Relaxed surfaces of Bi2Se3 (P21/m)

Miller indices refer to the conventional cell with roughly a = 7.2 Å, b = 4.1 Å, c = 10.2 Å, beta = 92.2°. A slab's termination, or an adsorbate's site, needn't be the most stable one. Unless it was free, the lattice is the bulk crystal's, which may come from another functional.

A (100) slab (8 Bi and 12 Se atoms), relaxed in r2SCAN+rVV10:
20
Lattice="4.139 0 0 0 10.2602 0 0 0 27.763" pbc="T T F"
Se 1.035 6.86 7.276
Bi 3.104 5.352 8.437
Se 3.104 0.089 8.516
Bi 1.035 8.737 9.56
Se 1.035 3.382 9.76
Se 3.104 6.766 10.77
Bi 3.104 1.483 11.021
Bi 1.035 4.908 12.106
Se 1.035 10.148 12.111
Se 3.104 3.424 13.383
Se 1.035 7.034 14.38
Se 3.104 0.311 15.652
Bi 3.104 5.55 15.657
Bi 1.035 8.975 16.742
Se 1.035 3.693 16.993
Se 3.104 7.077 18.003
Bi 3.104 1.721 18.203
Se 1.035 0.109 19.247
Bi 1.035 5.107 19.326
Se 3.104 3.598 20.487

A (112) slab (16 Bi and 24 Se atoms), relaxed in r2SCAN+rVV10:
40
Lattice="8.3032 0 0 3.8812 12.5989 0 0 0 23.5402" pbc="T T F"
Se 3.17 5.067 7.368
Bi 5.3 7.076 7.444
Se 2.95 9.397 7.432
Se 7.069 9.446 7.378
Se 3.214 1.002 7.457
Se 7.369 1.015 7.459
Se 7.285 5.275 7.539
Bi 5.059 11.495 7.504
Bi 9.271 11.77 7.51
Bi 5.496 3.248 7.641
Bi 2.916 5.013 10.05
Bi 2.89 9.227 10.115
Se 1.029 2.981 10.211
Se 5.073 7.287 10.183
Bi 7.188 9.483 10.235
Se 5.037 11.488 10.235
Se 9.224 11.517 10.249
Bi 3.175 1.197 10.347
Se 9.186 7.278 10.3
Se 5.171 3.238 10.37
Se 7.259 0.93 13.17
Bi 0.951 2.97 13.194
Se 7.124 9.489 13.24
Se 3.098 1.187 13.329
Se 7.086 5.25 13.291
Se 2.971 5.279 13.305
Bi 9.123 7.284 13.305
Bi 5.118 7.54 13.425
Se 2.934 9.48 13.357
Bi 5.092 11.754 13.49
Bi 6.934 0.92 15.899
Bi 7.04 4.996 16.03
Bi 2.949 5.272 16.036
Se 9.025 11.492 16.001
Se 5.061 3.153 16.082
Se 9.216 3.165 16.083
Se 5.057 7.369 16.108
Bi 11.01 9.691 16.096
Se 9.242 7.32 16.163
Se 4.837 11.699 16.172

A (10-2) slab (20 Bi and 30 Se atoms), relaxed in r2SCAN+rVV10:
50
Lattice="4.139 0 0 0 17.4464 0 0 0 34.8466" pbc="T T F"
Se 1.035 2.625 7.28
Se 3.104 11.399 7.667
Bi 1.035 9.588 8.045
Bi 3.104 4.522 8.057
Se 1.035 6.572 8.76
Se 3.104 17.033 9.248
Bi 1.035 1.415 9.75
Se 3.104 3.604 10.623
Se 1.035 9.835 10.719
Bi 3.104 11.853 10.733
Se 1.035 13.954 11.289
Bi 1.035 5.678 11.488
Bi 3.104 16.164 12.06
Se 3.104 7.364 12.499
Se 1.035 0.512 12.785
Se 3.104 11.152 13.464
Se 1.035 4.15 14.056
Bi 1.035 13.083 14.107
Se 3.104 15.075 14.843
Bi 3.104 5.866 14.853
Se 1.035 8.062 15.762
Bi 1.035 17.136 15.768
Bi 3.104 10.208 16.45
Se 3.104 1.489 16.482
Se 1.035 12.135 16.894
Se 3.104 5.267 17.952
Bi 1.035 7.194 18.397
Se 1.035 15.912 18.365
Bi 3.104 0.266 19.078
Se 3.104 9.34 19.085
Se 1.035 2.327 20.004
Bi 1.035 11.536 19.994
Bi 3.104 4.319 20.74
Se 3.104 13.252 20.791
Se 1.035 6.25 21.383
Se 3.104 16.89 22.062
Se 1.035 10.037 22.348
Bi 1.035 1.238 22.787
Bi 3.104 11.724 23.358
Se 3.104 3.448 23.557
Bi 1.035 5.548 24.114
Se 3.104 7.566 24.128
Se 1.035 13.798 24.224
Bi 3.104 15.986 25.097
Se 1.035 0.369 25.599
Se 3.104 10.829 26.087
Bi 3.104 7.813 26.802
Bi 1.035 12.88 26.789
Se 1.035 6.003 27.18
Se 3.104 14.776 27.566

A (111) slab (16 Bi and 24 Se atoms), relaxed in r2SCAN+rVV10:
40
Lattice="8.3032 0 0 1.818 10.9132 0 0 0 28.034" pbc="T T F"
Se 7.403 0.504 7.339
Bi 2.82 9.693 8.067
Se 9.383 7.601 8.329
Se 5.103 7.342 8.38
Bi 7.017 5.41 9.023
Bi 3.079 5.699 8.971
Se 5.163 3.408 9.431
Se 0.95 3.366 9.524
Bi 7.287 1.342 9.91
Se 7.04 10.136 10.662
Se 2.905 10.376 10.69
Bi 9.184 8.447 11.284
Se 7.184 6.166 11.644
Se 3.043 6.199 11.671
Bi 1.005 4.192 12.191
Bi 5.026 3.987 12.317
Se 3.032 2.135 12.858
Se 7.187 2.195 12.963
Bi 6.918 10.876 13.286
Se 4.95 8.97 14.001
Se 9.103 9.178 14.033
Bi 7.135 7.273 14.748
Se 5.047 5.04 15.071
Se 0.899 5.1 15.176
Bi 7.209 3.248 15.717
Bi 2.927 3.043 15.843
Se 0.888 1.036 16.363
Se 5.051 1.069 16.39
Bi 4.869 9.701 16.75
Se 2.845 7.772 17.344
Se 7.013 8.012 17.372
Bi 4.948 5.893 18.125
Se 2.982 3.869 18.51
Se 7.071 3.827 18.603
Bi 5.217 1.825 19.011
Bi 0.853 1.536 19.063
Se 4.669 10.547 19.705
Se 8.95 10.806 19.654
Bi 2.929 8.455 19.967
Se 4.832 6.73 20.695

A (213) slab (20 Bi and 30 Se atoms), relaxed in r2SCAN+rVV10:
50
Lattice="10.9698 0 0 -1.7854 13.2325 0 0 0 24.5719" pbc="T T F"
Se 0.258 12.12 7.327
Se 2.823 2.813 7.616
Bi 1.765 9.871 7.679
Se 3.397 7.034 7.903
Bi 4.477 0.495 8.237
Se 4.071 11.087 8.152
Bi 5.213 4.23 8.395
Bi 5.62 8.636 8.653
Se 6.688 2.098 8.843
Se 7.321 6.299 8.981
Se 8.095 10.317 9.34
Se 10.62 1.156 9.551
Bi 9.59 8.02 9.738
Se 0.292 5.258 9.954
Bi -0.542 12.13 10.024
Bi 1.861 2.694 10.159
Se 1.094 9.481 10.317
Bi 2.543 6.836 10.462
Se 3.558 0.416 10.801
Se 4.293 4.536 10.999
Se 4.945 8.665 11.29
Se 5.724 12.668 11.621
Bi 6.581 6.305 11.788
Se 8.003 3.694 12.189
Bi 7.344 10.523 12.216
Bi 9.687 0.993 12.356
Se 9.028 7.823 12.383
Bi -0.52 5.212 12.784
Se -1.448 12.081 12.951
Se 1.116 2.851 13.282
Se 1.768 6.98 13.572
Se 2.503 11.1 13.771
Bi 3.518 4.68 14.11
Se 4.967 2.035 14.255
Bi 4.2 8.823 14.413
Bi 4.817 12.619 14.548
Se 5.769 6.259 14.618
Bi 7.441 3.496 14.833
Se 6.411 10.361 15.021
Se 8.936 1.2 15.232
Se 9.71 5.218 15.591
Se -0.627 9.418 15.729
Bi 0.441 2.88 15.919
Bi 0.848 7.287 16.177
Bi 1.584 11.021 16.335
Se 1.99 0.429 16.42
Se 2.664 4.483 16.669
Bi 4.296 1.646 16.893
Se 3.238 8.704 16.956
Se 4.017 12.629 17.245

A (311) slab (24 Bi and 36 Se atoms), relaxed in r2SCAN+rVV10:
60
Lattice="11.0635 0 0 -4.4613 13.6415 0 0 0 28.6677" pbc="T T F"
Se 0.261 0.121 7.306
Se 2.802 3.515 7.874
Bi 4.915 1.852 8.416
Se 3.201 13.499 8.66
Bi 5.565 12.209 9.063
Se 9.788 3.408 9.317
Bi 1.024 1.672 9.378
Se 3.552 0.046 9.818
Se 1.124 6.74 9.904
Bi 3.281 5.082 10.195
Bi 1.721 11.79 10.332
Se 5.924 3.227 10.538
Se 3.676 10.019 10.617
Bi 8.502 1.64 11.066
Se 6.293 13.538 11.32
Se 8.276 6.63 11.361
Bi -0.511 4.982 11.561
Se 2.063 3.328 11.89
Se -0.341 10.006 11.941
Bi 1.993 8.34 12.181
Bi 4.407 1.398 12.335
Se 4.418 6.559 12.638
Se 2.182 13.276 12.63
Bi 6.994 4.87 13.187
Se 6.794 9.912 13.275
Se 9.15 3.112 13.397
Bi -1.993 8.181 13.619
Se 0.465 6.477 14.021
Se -1.803 13.361 13.963
Bi 0.388 11.452 14.283
Bi 2.933 4.853 14.384
Se 2.856 9.829 14.646
Se 5.125 2.944 14.705
Bi 5.314 8.124 15.049
Se 5.235 13.193 15.271
Se 7.591 6.393 15.393
Bi -3.673 11.435 15.481
Se 1.139 3.029 16.038
Se -1.096 9.746 16.029
Bi 3.376 1.266 16.332
Bi 1.328 7.966 16.486
Se 3.663 6.299 16.727
Se 1.259 12.978 16.777
Bi 3.833 11.324 17.106
Se 8.092 2.767 17.348
Se 6.109 9.676 17.307
Bi 10.344 1.024 17.602
Se -0.355 6.286 18.051
Se -2.602 13.078 18.13
Bi 1.601 4.515 18.336
Bi 0.04 11.223 18.473
Se 4.231 2.618 18.85
Se 2.198 9.566 18.763
Bi 6.759 0.991 19.29
Se 4.597 12.897 19.35
Bi 8.82 4.096 19.605
Se 0.12 2.806 20.007
Bi 2.867 0.812 20.252
Se 0.519 12.791 20.793
Se 7.522 2.543 21.362

A (011) slab (12 Bi and 18 Se atoms), relaxed in r2SCAN+rVV10:
30
Lattice="7.1981 0 0 -0.2828 11.0599 0 0 0 25.3342" pbc="T T F"
Se 0.513 5.195 7.296
Bi 5.367 6.643 8.015
Se 2.039 1.421 8.095
Bi 6.937 2.709 8.476
Se 2.933 8.374 8.556
Se 4.14 4.471 9.093
Bi 0.77 10.224 9.254
Se 5.574 0.305 9.748
Bi 1.734 6.236 9.673
Se 6.428 7.565 10.317
Se 0.416 3.568 11.016
Bi 5.175 5.001 11.673
Se 1.561 10.826 11.808
Bi 6.44 0.983 12.182
Se 2.856 6.733 12.461
Se 4.06 2.778 12.873
Bi 0.475 8.528 13.152
Se 5.071 9.744 13.527
Bi 1.74 4.51 13.661
Se 6.499 5.943 14.318
Se 0.487 1.946 15.017
Se 1.341 9.206 15.586
Bi 5.181 3.275 15.661
Bi 5.862 10.347 16.08
Se 2.776 5.04 16.241
Se 3.983 1.137 16.778
Bi -0.022 6.802 16.858
Se 4.876 8.09 17.239
Bi 1.548 2.868 17.319
Se 6.402 4.316 18.038

A (120) slab (24 Bi and 36 Se atoms), relaxed in r2SCAN+rVV10:
60
Lattice="10.2602 0 0 0.3969 14.9741 0 0 0 27.3798" pbc="T T F"
Se 10.264 1.418 7.336
Se 6.982 7.798 7.562
Bi 9.224 14.248 8.08
Bi 5.364 5.721 8.345
Se 7.043 11.777 8.532
Se 3.358 3.2 8.95
Bi 5.446 9.628 9.203
Se 10.313 9.6 9.216
Se 6.958 0.73 9.431
Bi 1.602 1.154 9.487
Se 3.613 7.182 9.776
Bi 8.878 7.455 9.77
Bi 5.7 13.449 10.152
Se 0.393 13.511 10.242
Se 6.852 4.902 10.45
Se 3.7 11.287 10.875
Bi 4.875 2.648 11.139
Se 10.229 2.595 11.213
Se 7.016 8.865 11.397
Bi 1.617 9.105 11.417
Bi 8.72 0.229 11.835
Se 3.41 0.341 11.951
Bi 5.214 6.575 12.142
Se 0.213 6.736 12.116
Se 7.154 12.922 12.454
Se 3.491 4.341 12.897
Se 10.376 10.667 13.213
Bi 5.132 10.629 13.256
Bi 1.487 2.039 13.503
Se 6.895 1.971 13.558
Se 3.564 8.376 13.822
Bi 8.971 8.308 13.877
Bi 5.724 14.693 14.124
Se 0.479 14.654 14.167
Se 6.968 6.006 14.483
Se 3.702 12.399 14.926
Bi 5.244 3.772 15.238
Se 10.246 3.611 15.263
Se 7.048 10.006 15.429
Bi 1.739 10.119 15.545
Bi 8.841 1.242 15.963
Se 3.443 1.482 15.983
Bi 5.584 7.7 16.241
Se 0.23 7.752 16.166
Se 7.156 14.035 16.505
Se 3.607 5.445 16.93
Se 10.462 11.81 17.138
Bi 5.155 11.872 17.228
Bi 1.581 2.892 17.61
Se 6.846 3.166 17.603
Bi 8.856 9.193 17.892
Se 3.501 9.618 17.948
Se 0.145 0.747 18.164
Bi 5.013 0.719 18.177
Se 7.101 7.147 18.429
Se 3.812 13.544 18.848
Bi 5.095 4.626 19.035
Bi 1.632 11.073 19.3
Se 3.477 2.549 19.818
Se 10.455 8.929 20.044

A (212) slab (20 Bi and 30 Se atoms), relaxed in r2SCAN+rVV10:
50
Lattice="10.9698 0 0 -4.9088 11.7072 0 0 0 26.0737" pbc="T T F"
Se 6.468 7.698 7.281
Se 5.891 3.398 7.738
Bi -2.234 9.194 7.777
Se 0.247 11.193 8.148
Bi 8.14 5.118 8.197
Se -0.608 7.134 8.361
Bi 7.667 1.413 8.789
Bi 1.869 9.116 8.938
Se -1.211 3.097 9.005
Se 4.142 10.499 9.35
Se 3.34 6.301 9.631
Bi 5.594 8.084 9.851
Se 2.725 2.137 9.997
Bi 4.991 3.858 10.343
Se -2.897 9.81 10.361
Se 7.339 5.731 10.765
Bi 4.431 0.022 10.864
Se 6.659 1.711 11.34
Bi -1.227 7.512 11.26
Se 1.081 9.202 11.58
Se 0.262 5.106 12.059
Bi 2.662 6.63 12.306
Se 10.609 0.847 12.393
Bi 1.89 2.48 12.624
Se 4.972 8.553 12.87
Se 4.212 4.463 13.204
Bi -3.675 10.537 13.45
Se 3.484 0.463 13.68
Bi 6.523 6.387 13.768
Se -2.047 7.911 14.015
Se 8.104 3.815 14.494
Se 2.525 11.305 14.734
Bi -0.559 5.505 14.813
Bi 9.662 1.287 15.21
Se 1.845 7.286 15.308
Se 1.111 3.206 15.712
Bi 4.194 9.159 15.731
Se -4.511 10.88 16.077
Bi 3.59 4.932 16.222
Se 5.844 6.716 16.442
Se 5.042 2.517 16.724
Bi 7.315 3.901 17.136
Se -0.575 9.92 17.069
Bi 1.517 11.604 17.285
Se -1.177 5.883 17.712
Se 8.937 1.824 17.925
Bi 1.044 7.899 17.877
Bi 0.448 3.822 18.297
Se 3.293 9.619 18.336
Se 2.716 5.319 18.792
